Relaxed structures from a DFT study of these cases:
- N on O's site near the interface of amorphous HfO2 on amorphous InGaZn4O7
- N on O's site with added H near the interface of amorphous HfO2 on amorphous InGaZn4O7

They can include metastable forms and reference structures, such as a clean host or a free molecule. Learned potentials proposed many of the starting structures, and made any amorphous part.

A periodic cell (Ga11HHf40In11NO156Zn44, charge +4, net moment 2 μB), relaxed in r2SCAN:
264
Lattice="11 0 0 0 11 0 0 0 26.5684" pbc="T T T"
O 4.441 8.59 0.082
O 2.988 6.442 0.614
O 10.989 7.124 0.581
In 1.544 2.499 0.831
O 6.826 8.969 0.865
O 9.73 9.508 0.872
Zn 0.173 10.793 1.018
Zn 7.339 7.086 1.067
O 6.181 5.53 1.295
Zn 2.85 8.354 1.298
O 1.359 4.462 1.441
Zn 5.856 1.769 1.452
O 1.86 9.937 1.467
O 5.164 10.944 1.542
In 8.002 10.53 1.568
Zn 4.404 5.913 1.926
O 10.851 1.566 1.995
Zn 10.158 7.968 2.168
Zn 3.325 10.983 2.199
O 7.755 1.434 2.319
Zn 5.59 9.128 2.415
O 2.623 1.791 2.479
O 5.29 3.259 2.538
O 8.859 4.066 2.604
Zn 6.888 4.273 2.628
O 8.429 7.241 2.731
O 4.288 7.796 2.744
Ga 9.285 2.312 2.766
Zn 1.492 5.17 3.167
O 7.03 9.935 3.581
Zn 0.958 1.726 3.661
O 3.42 5.447 3.657
In 3.696 3.161 3.76
O 0.094 6.362 3.783
O 10.231 9.093 3.942
In 8.954 5.645 4.007
O 3.906 10.472 4.087
Zn 5.717 0.097 4.435
O 1.678 3.433 4.421
Ga 3.717 7.176 4.391
Zn 8.166 8.637 4.407
O 9.897 1.787 4.527
O 7.008 4.784 4.565
O 2.162 8.245 4.624
Ga 0.361 7.876 4.805
Zn 10.04 10.848 4.815
O 4.998 1.955 5.01
O 1.163 0.231 5.09
Ga 2.616 9.968 5.223
Zn 6.371 3.228 5.405
O 8.095 7.124 5.576
Zn 0.782 4.629 5.672
O 9.823 4.83 5.774
O 4.88 7.316 5.792
Zn 6.378 6.048 5.974
Zn 9.447 2.937 6.125
O 8.834 10.213 6.224
Ga 1.07 1.424 6.54
O 5.887 10.733 6.481
O 0.009 7.889 6.615
Zn 4.582 1.26 6.756
O 7.668 2.282 6.776
O 5.266 4.404 6.776
O 1.928 5.778 6.775
Zn 5.127 8.899 6.905
Ga 7.609 0.35 6.984
O 0.367 3.042 6.983
O 3.036 9.396 6.983
In 9.292 6.466 7.125
Zn 3.596 5.051 7.242
O 2.719 1.111 7.31
Zn 10.235 9.486 7.533
O 10.789 0.506 7.581
Zn 1.839 7.637 7.694
O 7.472 5.489 7.949
Zn 0.931 4.503 8.275
In 6.481 3.608 8.379
Ga 2.448 10.543 8.438
O 5.099 2.016 8.506
O 10.486 5.63 8.621
O 5.997 8.345 8.599
O 7.6 0.138 8.832
O 9.172 8.105 8.83
O 0.995 9.375 8.846
O 2.687 4.175 8.939
Ga 0.08 1.13 9.241
Zn 3.228 2.349 9.21
O 3.166 7.198 9.155
Zn 5.681 0.481 9.498
O 3.979 10.482 9.513
In 6.612 6.443 9.58
O 10.628 3.043 9.729
O 1.813 0.992 9.765
Zn 4.388 8.556 9.807
Ga 9.95 6.723 9.948
In 7.568 9.266 9.864
O 5.288 4.866 9.995
O 7.243 2.989 10.397
In 3.252 5.577 10.448
O 10.048 0.35 10.518
Zn 8.027 1.205 10.648
O 8.487 5.977 10.84
In 0.061 9.345 10.751
N 10.31 3.296 10.921
O 0.331 7.233 11.035
O 3.85 2.209 11.15
O 6.498 7.845 11.117
O 6.594 10.91 11.19
Zn 5.468 3.376 11.367
Zn 8.438 4.141 11.435
O 9.046 8.918 11.426
In 3.365 0.122 11.542
O 4.197 9.12 11.761
O 1.966 4.774 12.021
O 1.589 10.006 12.015
Zn 10.498 1.438 12.123
Zn 2.389 2.899 12.234
O 3.942 6.551 12.247
Zn 2.558 8.247 12.305
Zn 8.315 7.277 12.404
O 8.696 1.294 12.616
Zn 0.566 6.04 12.625
Ga 5.275 7.823 12.626
Zn 8.66 10.282 12.685
O 1.051 1.694 13.034
Zn 6.193 0.14 13.118
O 5.14 3.994 13.199
O 4.277 0.534 13.435
O 8.35 4.109 13.383
O 6.703 7.01 13.541
H 10.337 3.973 13.616
Zn 3.462 5.115 13.571
O 9.787 6.582 13.672
O 1.566 7.405 13.659
Zn 6.567 5.035 13.868
O 10.239 9.93 13.894
Zn 1.068 10.75 13.863
O 6.575 1.849 14.105
O 7.331 9.824 14.097
Ga 8.306 2.386 14.218
O 2.897 3.026 14.223
O 10.848 4.181 14.416
Zn 10.8 8.12 14.387
O 4.651 8.324 14.541
Hf 4.773 2.337 14.764
Hf 1.106 2.596 15.039
O 2.258 9.708 14.995
Zn 4.153 10.258 14.966
O 9.622 1.553 15.28
Hf 9.232 5.353 15.313
O 3.089 5.715 15.398
Hf 2.606 7.676 15.462
Hf 8.892 10.263 15.493
O 7.28 5.809 15.613
Hf 6.543 7.804 15.56
O 1.152 0.807 15.68
O 8.292 3.629 16.006
O 8.534 8.272 15.978
O 4.739 0.791 16.143
O 5.055 3.816 16.078
O 0.714 7.634 16.119
O 7.647 0.483 16.493
O 10.459 9.825 16.644
O 1.816 3.366 16.736
O 5.407 6.673 16.932
O 5.928 9.198 16.923
Hf 1.474 10.299 17.035
O 9.792 5.948 17.07
Hf 3.368 4.701 17.175
O 3.014 8.83 17.168
Hf 8.851 2.05 17.29
Hf 6.631 4.697 17.398
Hf 10.308 7.903 17.584
Hf 5.937 0.154 17.678
O 10.269 3.472 18.076
O 2.099 0.769 18.169
Hf 4.556 7.985 18.203
O 10.31 0.939 18.256
O 7.34 2.972 18.287
O 3.018 6.342 18.291
Hf 0.966 2.332 18.544
O 4.931 4.386 18.502
O 7.706 5.84 18.689
O 0.608 9.228 18.7
O 7.627 0.439 18.936
O 8.852 8.686 18.86
O 4.839 9.949 18.962
O 2.362 3.889 19.127
O 0.199 6.646 19.133
O 5.209 1.566 19.206
Hf 9.575 5.102 19.195
Hf 9.4 10.623 19.62
O 5.683 7.454 19.822
Hf 4.251 3.305 20.092
Hf 1.822 5.694 20.114
Hf 7.719 7.736 20.281
Hf 7.261 2.055 20.353
O 8.684 3.67 20.408
O 0.667 2.067 20.51
Hf 4.451 0.058 20.564
Hf 1.232 8.931 20.557
O 2.492 10.445 20.641
O 2.769 7.568 20.655
O 9.041 1.174 20.84
O 10.967 4.689 20.761
O 9 6.421 20.913
O 5.949 3.495 21.094
O 10.918 10.425 21.059
O 3.419 1.77 21.164
O 3.538 4.953 21.21
O 8.399 9.548 21.237
O 6.249 0.562 21.423
Hf 10.05 2.784 21.609
Hf 4.745 7.418 21.689
Hf 1.652 0.874 21.889
O 4.78 9.489 21.857
O 0.005 7.962 22.041
O 6.773 8.012 22.144
O 1.426 5.902 22.321
Hf 10.205 5.93 22.495
O 7.869 2.563 22.65
O 5.774 5.918 22.619
Hf 6.65 10.056 22.716
O 1.689 3.106 22.875
Hf 9.976 9.894 22.889
O 10.871 1.159 22.978
Hf 6.559 4.105 22.988
O 1.592 9.682 22.971
Hf 2.895 4.563 23.138
O 10.315 3.974 23.243
O 8.293 5.505 23.423
O 3.623 7.372 23.367
Hf 1.578 7.66 23.484
O 8.343 10.907 23.541
O 4.63 3.483 23.612
O 2.508 0.916 23.758
O 8.905 8.277 23.768
Hf 7.157 7.104 24.09
O 5.759 0.596 24.208
Hf 0.499 2.477 24.539
O 10.98 6.719 24.497
O 6.116 8.912 24.48
Hf 7.771 1.511 24.653
Hf 4.113 1.868 24.849
O 2.458 5.696 24.791
O 10.81 9.711 24.781
Zn 9.139 4.172 24.939
O 7.209 3.583 24.966
Hf 1.889 10.418 24.994
O 9.55 2.097 25.144
O 5.655 6.099 25.223
O 2.164 8.402 25.3
Hf 3.965 7.128 25.434
O 2.407 2.941 25.509
Hf 9.883 8.113 25.663
O 3.696 0.029 25.795
O 10.981 4.123 25.759
O 8.23 6.999 25.894
O 0.871 0.895 26.034
Hf 5.589 10.179 26.046
O 7.296 0.395 26.304
Zn 5.934 4.384 26.258
O 5.138 2.591 26.378
Hf 1.112 5.654 26.384

A periodic cell (Ga11HHf40In11NO156Zn44, charge +4, net moment 2 μB), relaxed in r2SCAN:
264
Lattice="11 0 0 0 11 0 0 0 26.5684" pbc="T T T"
O 4.436 8.602 0.064
O 2.968 6.463 0.604
O 10.974 7.156 0.595
In 1.551 2.52 0.799
O 6.822 8.984 0.865
O 9.705 9.558 0.857
Zn 0.161 10.829 0.997
Zn 7.331 7.1 1.06
Zn 2.819 8.386 1.243
O 6.176 5.545 1.297
Zn 5.818 1.792 1.425
O 1.327 4.477 1.405
O 1.835 9.961 1.486
In 7.972 10.575 1.546
O 5.147 10.964 1.53
Zn 4.398 5.951 1.904
O 10.84 1.593 1.991
Zn 10.108 8.05 2.127
Zn 3.308 0.013 2.184
O 7.734 1.474 2.312
Zn 5.569 9.161 2.393
O 2.611 1.827 2.471
O 5.266 3.273 2.531
O 8.854 4.089 2.627
Zn 6.878 4.262 2.607
O 4.261 7.837 2.724
Ga 9.275 2.33 2.761
O 8.439 7.244 2.75
Zn 1.506 5.161 3.118
Zn 0.948 1.772 3.647
O 3.41 5.481 3.638
O 7.011 9.97 3.571
In 3.684 3.189 3.769
O 10.206 9.085 3.936
In 8.936 5.648 4.037
O 0.131 6.249 3.96
O 3.892 10.532 4.087
Ga 3.654 7.222 4.35
Zn 5.708 0.145 4.424
O 1.663 3.469 4.435
Zn 8.134 8.653 4.375
O 9.878 1.817 4.531
O 6.973 4.801 4.535
O 2.113 8.292 4.612
Ga 0.33 7.878 4.808
Zn 10.036 10.87 4.805
O 5.001 2.022 5.036
O 1.137 0.263 5.083
Ga 2.599 10.012 5.208
Zn 6.362 3.29 5.479
Zn 0.738 4.764 5.613
O 7.968 7.166 5.587
Zn 6.264 6.112 5.811
O 4.775 7.355 5.787
O 9.745 4.903 5.88
Zn 9.438 2.973 6.127
O 8.844 10.236 6.227
Ga 1.067 1.477 6.523
O 5.891 10.749 6.469
O 10.938 7.894 6.616
Zn 4.584 1.274 6.754
O 7.666 2.3 6.786
O 1.891 5.83 6.84
O 5.342 4.607 6.878
Zn 5.144 8.922 6.9
Ga 7.61 0.368 6.988
O 0.352 3.095 6.959
O 3.039 9.415 6.957
In 9.192 6.592 7.143
O 2.719 1.134 7.276
Zn 3.702 5.411 7.471
Zn 10.268 9.549 7.517
O 10.793 0.558 7.58
Zn 1.855 7.715 7.666
Zn 1.042 4.507 8.175
O 7.737 5.356 8.222
In 6.498 3.619 8.426
Ga 2.472 10.581 8.414
O 5.117 2.025 8.495
O 6.051 8.285 8.564
O 7.606 0.126 8.832
H 9.709 4.88 8.841
O 10.435 5.526 8.757
O 9.195 8.062 8.822
O 1.03 9.384 8.783
O 2.72 4.175 8.977
O 3.329 7.022 8.981
Ga 0.096 1.17 9.244
Zn 3.262 2.357 9.236
Zn 5.677 0.49 9.506
O 4.007 10.434 9.476
O 1.835 0.987 9.739
O 10.602 3.045 9.725
In 6.661 6.397 9.657
Zn 4.414 8.486 9.75
In 7.546 9.252 9.867
O 5.311 4.837 10.037
Ga 9.989 6.853 10.1
O 7.286 2.987 10.437
O 10.076 0.369 10.52
In 3.247 5.531 10.507
Zn 8.029 1.189 10.661
In 0.1 9.428 10.721
N 10.328 3.292 10.934
O 8.572 5.99 10.93
O 0.52 7.344 10.932
O 3.91 2.126 11.146
O 6.469 7.843 11.129
O 6.583 10.879 11.179
Zn 5.51 3.334 11.406
O 9.075 8.868 11.373
Zn 8.473 4.138 11.52
In 3.403 0.025 11.554
O 4.069 8.976 11.675
O 1.973 4.68 12.044
O 1.592 10.004 12.032
Zn 10.491 1.498 12.165
Zn 2.45 2.817 12.232
Zn 2.364 8.095 12.173
O 3.919 6.477 12.268
Zn 8.287 7.272 12.489
O 8.695 1.266 12.607
Ga 5.197 7.796 12.645
Zn 8.703 10.245 12.652
O 1.074 1.67 13.037
Zn 6.22 0.103 13.13
Zn 0.587 5.618 13.106
O 5.163 3.954 13.214
O 4.301 0.466 13.431
O 8.309 4.095 13.429
O 6.646 6.984 13.545
Zn 3.499 5.051 13.604
O 9.73 6.58 13.717
O 1.524 7.295 13.662
Zn 6.56 5.01 13.938
O 10.247 9.906 13.869
Zn 1.06 10.771 13.877
O 7.364 9.777 14.048
O 6.578 1.805 14.1
Ga 8.305 2.371 14.227
O 2.93 3.004 14.216
Zn 10.797 8.096 14.349
O 10.981 4.263 14.513
O 4.628 8.308 14.524
Hf 4.789 2.308 14.782
Hf 1.111 2.652 15.015
O 2.231 9.696 14.987
Zn 4.138 10.226 14.983
O 9.585 1.499 15.28
Hf 9.322 5.213 15.276
O 3.107 5.707 15.405
Hf 2.586 7.664 15.439
Hf 8.887 10.269 15.469
O 7.322 5.797 15.621
Hf 6.561 7.765 15.56
O 1.118 0.834 15.696
O 8.266 3.571 16.015
O 8.499 8.302 16.023
O 5.087 3.8 16.071
O 0.699 7.625 16.109
O 4.724 0.767 16.151
O 7.614 0.454 16.477
O 10.444 9.814 16.615
O 1.893 3.323 16.745
O 5.419 6.644 16.939
O 5.887 9.177 16.897
Hf 1.448 10.298 17.012
O 9.771 5.925 17.059
Hf 3.394 4.689 17.176
O 2.995 8.809 17.157
Hf 8.834 2.006 17.309
Hf 6.66 4.707 17.389
Hf 10.267 7.887 17.541
Hf 5.93 0.13 17.671
O 10.276 3.444 18.062
O 2.113 0.729 18.175
O 10.327 0.912 18.245
Hf 4.548 7.974 18.183
O 7.368 2.996 18.315
O 3.022 6.325 18.302
Hf 0.993 2.309 18.502
O 4.952 4.369 18.497
O 7.713 5.866 18.713
O 0.564 9.227 18.685
O 7.656 0.47 18.904
O 8.837 8.685 18.858
O 4.851 9.926 18.965
O 2.375 3.876 19.126
O 0.197 6.638 19.117
O 5.215 1.554 19.196
Hf 9.593 5.093 19.167
Hf 9.412 10.61 19.607
O 5.668 7.437 19.813
Hf 4.255 3.295 20.08
Hf 1.831 5.688 20.089
Hf 7.715 7.699 20.248
Hf 7.276 2.063 20.353
O 8.698 3.677 20.423
O 0.691 2.05 20.48
Hf 1.22 8.916 20.521
Hf 4.456 0.048 20.556
O 2.498 10.418 20.637
O 10.985 4.68 20.739
O 2.76 7.561 20.657
O 9.057 1.175 20.829
O 9.017 6.414 20.905
O 10.928 10.42 21.048
O 5.95 3.498 21.085
O 3.427 1.755 21.159
O 3.534 4.945 21.21
O 8.404 9.546 21.236
O 6.264 0.546 21.4
Hf 10.091 2.781 21.571
Hf 4.742 7.417 21.677
Hf 1.657 0.858 21.869
O 4.792 9.482 21.85
O 0.005 7.964 22.034
O 6.782 7.994 22.122
O 1.418 5.901 22.322
Hf 10.21 5.921 22.47
O 7.837 2.547 22.65
O 5.762 5.923 22.632
Hf 6.678 10.037 22.678
O 1.67 3.101 22.843
Hf 9.98 9.902 22.872
O 10.874 1.152 22.965
Hf 6.549 4.105 22.976
O 1.577 9.691 22.976
Hf 2.878 4.554 23.127
O 10.306 3.965 23.22
O 8.294 5.506 23.421
O 3.621 7.402 23.364
Hf 1.577 7.667 23.469
O 8.343 10.906 23.536
O 4.621 3.486 23.596
O 2.514 0.917 23.74
O 8.902 8.283 23.762
Hf 7.155 7.105 24.078
O 5.746 0.61 24.201
Hf 0.481 2.491 24.515
O 10.98 6.734 24.506
O 6.126 8.921 24.463
Hf 7.764 1.521 24.62
Hf 4.107 1.869 24.824
O 2.455 5.709 24.778
O 10.795 9.735 24.781
Zn 9.124 4.182 24.918
O 7.192 3.589 24.959
Hf 1.876 10.429 24.976
O 9.539 2.109 25.135
O 5.653 6.116 25.23
O 2.147 8.413 25.3
Hf 3.959 7.136 25.418
O 2.39 2.96 25.467
Hf 9.874 8.131 25.643
O 10.968 4.149 25.732
O 3.684 0.036 25.789
O 8.225 7.015 25.894
O 0.868 0.916 26.024
Hf 5.58 10.191 26.013
Zn 5.918 4.398 26.245
O 7.268 0.421 26.292
O 5.095 2.622 26.371
Hf 1.088 5.688 26.353

A periodic cell (Ga11HHf40In11NO156Zn44, charge +4, net moment 2 μB), relaxed in r2SCAN:
264
Lattice="11 0 0 0 11 0 0 0 26.5684" pbc="T T T"
O 4.416 8.587 0.108
O 10.975 7.155 0.609
O 2.926 6.432 0.704
In 1.519 2.529 0.788
O 6.797 8.96 0.922
O 9.698 9.555 0.862
Zn 0.18 10.795 0.985
Zn 7.346 7.09 1.089
O 6.235 5.504 1.308
Zn 2.857 8.374 1.339
O 1.212 4.47 1.404
Zn 5.792 1.845 1.486
O 5.194 10.988 1.512
O 1.857 9.956 1.555
In 7.952 10.567 1.568
Zn 4.458 5.862 1.933
O 10.825 1.576 1.957
Zn 3.35 0.055 2.14
Zn 10.121 8.071 2.136
O 7.711 1.473 2.339
O 2.617 1.882 2.466
Zn 5.541 9.167 2.471
O 5.209 3.358 2.566
O 8.869 4.056 2.668
Zn 6.892 4.26 2.682
Ga 9.276 2.296 2.794
Zn 1.628 5.556 2.816
O 8.499 7.184 2.761
O 4.34 7.705 2.779
Zn 0.959 1.634 3.566
O 7.089 9.92 3.599
O 3.346 5.388 3.719
In 3.678 3.129 3.878
O 0.245 6.214 3.975
O 10.268 9.056 3.958
O 4.052 10.429 3.96
In 9.002 5.597 4.087
Zn 8.182 8.545 4.33
Ga 3.761 7.132 4.443
Zn 5.821 0.118 4.471
O 9.938 1.771 4.534
O 7.043 4.785 4.612
O 2.219 8.232 4.582
Ga 0.428 7.876 4.819
O 1.288 0.214 4.933
O 1.751 3.015 4.947
Zn 10.178 10.823 4.905
O 5.084 1.946 5.025
Ga 2.72 9.977 5.094
Zn 0.881 4.786 5.407
Zn 6.389 3.261 5.502
O 8.17 7.099 5.598
O 4.928 7.323 5.824
O 9.934 4.769 5.874
Zn 6.427 6.063 6.029
Zn 9.482 2.899 6.136
Ga 1.387 1.618 6.275
O 9.044 10.395 6.417
O 6.026 10.748 6.518
O 0.011 7.863 6.593
O 1.947 5.665 6.737
Zn 4.693 1.235 6.794
O 7.718 2.323 6.844
O 5.314 4.481 6.849
O 3.217 9.663 6.846
Zn 5.117 8.944 6.926
Ga 7.688 0.409 7.091
In 9.348 6.484 7.204
O 2.874 1.364 7.323
O 0.203 2.714 7.376
O 0.541 0.183 7.462
Zn 3.684 5.25 7.479
Zn 10.399 9.477 7.57
Zn 1.517 7.319 7.942
O 7.571 5.519 8.035
Zn 0.955 4.436 8.128
Ga 2.316 10.603 8.265
In 6.519 3.658 8.438
O 5.232 2.011 8.548
O 10.852 5.933 8.621
O 5.968 8.363 8.651
Ga 0.26 1.456 8.822
O 9.224 8.121 8.855
O 1.153 9.139 8.89
O 7.718 0.193 8.96
O 2.673 4.151 8.967
O 3.24 6.967 8.959
Zn 3.285 2.337 9.184
O 3.871 10.463 9.422
Zn 5.595 0.394 9.475
In 6.634 6.475 9.644
H 9.222 0.417 9.661
Zn 4.199 8.519 9.661
O 1.778 1.068 9.763
O 10.595 3.324 9.784
In 7.557 9.273 9.878
O 5.265 4.925 9.979
Ga 10.077 6.796 10.041
O 10.137 0.534 10.056
O 7.227 3.186 10.496
In 3.178 5.52 10.493
In 0.107 9.418 10.672
O 8.575 6.051 10.84
Zn 7.528 1.412 11.004
N 10.329 3.442 10.996
O 3.883 2.178 11.136
O 0.434 7.31 11.164
O 6.579 7.872 11.207
O 6.413 10.871 11.208
O 9.111 9.086 11.344
Zn 5.395 3.475 11.385
In 3.332 0.058 11.488
Zn 8.514 4.261 11.549
O 4.025 8.98 11.624
Zn 10.504 1.589 11.896
O 1.527 10.045 12.028
O 1.948 4.693 12.06
Zn 2.381 2.809 12.201
O 3.894 6.485 12.241
Zn 2.322 8.115 12.163
Zn 8.237 7.326 12.437
O 8.75 1.281 12.519
Ga 5.161 7.81 12.615
Zn 8.717 10.31 12.716
O 0.971 1.688 13.002
Zn 0.505 5.722 12.967
O 5.111 3.991 13.226
Zn 6.098 10.997 13.194
O 4.215 0.472 13.407
O 8.271 4.111 13.441
Zn 3.423 5.077 13.591
O 6.583 6.989 13.56
O 9.656 6.62 13.688
O 1.517 7.318 13.679
Zn 6.516 5.03 13.948
O 10.216 9.912 13.937
Zn 0.997 10.821 13.87
O 6.555 1.794 13.985
O 7.339 9.772 14.045
Ga 8.28 2.371 14.193
O 2.891 2.986 14.197
Zn 10.777 8.097 14.343
O 10.956 4.309 14.482
O 4.576 8.345 14.512
Hf 4.767 2.323 14.728
Hf 1.068 2.684 14.987
O 2.166 9.734 14.999
Zn 4.059 10.261 14.986
O 9.529 1.501 15.255
Hf 9.3 5.231 15.251
O 3.083 5.726 15.411
Hf 2.574 7.687 15.425
Hf 8.844 10.249 15.505
O 7.293 5.804 15.628
Hf 6.52 7.762 15.557
O 1.051 0.875 15.713
O 8.241 3.589 16.014
O 8.457 8.293 16.034
O 4.72 0.785 16.117
O 5.062 3.793 16.052
O 0.676 7.674 16.114
O 7.576 0.471 16.477
O 1.859 3.348 16.732
O 10.38 9.833 16.678
O 5.379 6.644 16.936
O 5.859 9.18 16.898
O 9.757 5.927 17.047
Hf 1.4 10.304 17
Hf 3.372 4.694 17.164
O 2.974 8.817 17.155
Hf 8.817 2.019 17.283
Hf 6.642 4.693 17.375
Hf 10.254 7.874 17.55
Hf 5.898 0.132 17.663
O 10.257 3.451 18.046
O 2.09 0.728 18.165
Hf 4.521 7.977 18.185
O 10.295 0.928 18.254
O 7.337 2.967 18.299
O 3.002 6.32 18.325
Hf 0.974 2.31 18.482
O 4.932 4.356 18.484
O 7.694 5.843 18.707
O 0.557 9.216 18.693
O 7.619 0.424 18.914
O 8.822 8.662 18.873
O 4.825 9.923 18.968
O 2.356 3.866 19.13
O 0.18 6.624 19.119
O 5.197 1.544 19.2
Hf 9.576 5.085 19.156
Hf 9.393 10.597 19.591
O 5.645 7.431 19.823
Hf 4.241 3.288 20.071
Hf 1.818 5.678 20.091
Hf 7.256 2.037 20.338
Hf 7.694 7.686 20.256
O 8.681 3.653 20.398
O 0.67 2.047 20.474
Hf 1.207 8.912 20.528
Hf 4.443 0.037 20.562
O 2.482 10.417 20.634
O 10.963 4.677 20.745
O 2.737 7.548 20.692
O 9.033 1.15 20.827
O 8.991 6.394 20.91
O 5.939 3.48 21.082
O 10.906 10.404 21.05
O 3.414 1.75 21.154
O 3.528 4.938 21.215
O 8.383 9.525 21.244
O 6.245 0.536 21.415
Hf 10.059 2.763 21.562
Hf 4.727 7.396 21.691
Hf 1.647 0.863 21.855
O 4.774 9.465 21.859
O 10.991 7.945 22.044
O 6.763 7.974 22.14
O 1.408 5.88 22.345
Hf 10.201 5.902 22.461
O 7.848 2.538 22.646
O 5.749 5.9 22.657
Hf 6.658 10.018 22.685
O 1.677 3.092 22.849
Hf 9.957 9.883 22.864
O 10.869 1.138 22.961
Hf 6.541 4.08 22.97
O 1.592 9.665 22.969
Hf 2.884 4.543 23.134
O 10.3 3.944 23.212
O 8.287 5.492 23.433
O 3.621 7.373 23.396
Hf 1.576 7.655 23.467
O 8.329 10.891 23.529
O 4.618 3.461 23.605
O 2.514 0.907 23.736
O 8.889 8.268 23.774
Hf 7.139 7.087 24.096
O 5.739 0.6 24.223
Hf 0.477 2.466 24.501
O 10.98 6.719 24.527
O 6.117 8.906 24.483
Hf 7.761 1.495 24.627
Hf 4.106 1.853 24.844
O 2.467 5.678 24.817
O 10.796 9.718 24.769
Zn 9.11 4.154 24.896
O 7.18 3.562 24.955
Hf 1.879 10.411 24.958
O 9.539 2.087 25.13
O 5.633 6.115 25.265
O 2.14 8.393 25.307
O 2.38 2.943 25.475
Hf 3.933 7.121 25.462
Hf 9.864 8.129 25.648
O 10.951 4.127 25.716
O 3.677 0.015 25.801
O 8.217 7.015 25.907
O 0.875 0.888 26.022
Hf 5.583 10.174 26.039
Zn 5.936 4.385 26.25
O 7.301 0.367 26.28
Hf 1.041 5.678 26.311
O 5.09 2.615 26.397
